Relaxed crystal structures

NiOsAs4 (P2/m), relaxed in r2SCAN:
{"group": "P2/m", "cell": {"a": 5.228, "b": 3.166, "c": 6.053, "beta": 90.1}, "sites": [["Ni", "1a", 0, 0, 0], ["Os", "1h", 0.5, 0.5, 0.5], ["As", "2m", 0.1726, 0, 0.6381], ["As", "2n", 0.3133, 0.5, 0.127]]}

K2NiAs2 (Cmcm), no spin, relaxed in r2SCAN:
{"group": "Cmcm", "cell": {"a": 5.763, "b": 17.057, "c": 5.584}, "sites": [["K", "4c", 0, 0.7112, 0.25], ["K", "4c", 0, 0.4419, 0.25], ["Ni", "4c", 0, 1.0031, 0.25], ["As", "8f", 0, 0.1113, -0.0007]]}

Cs2NiAs4 (Cccm), relaxed in r2SCAN:
{"group": "Cccm", "cell": {"a": 12.571, "b": 7.339, "c": 9.828}, "sites": [["Cs", "8l", 0.3357, 0.954, 0], ["Ni", "4c", 0, 0, 0], ["As", "16m", 0.0854, 0.1451, 0.1821]]}

NiAs2 (Pnnm), relaxed in r2SCAN:
{"group": "Pnnm", "cell": {"a": 4.757, "b": 5.772, "c": 3.553}, "sites": [["Ni", "2a", 0, 0, 0], ["As", "4g", 0.2044, 0.3703, 0]]}
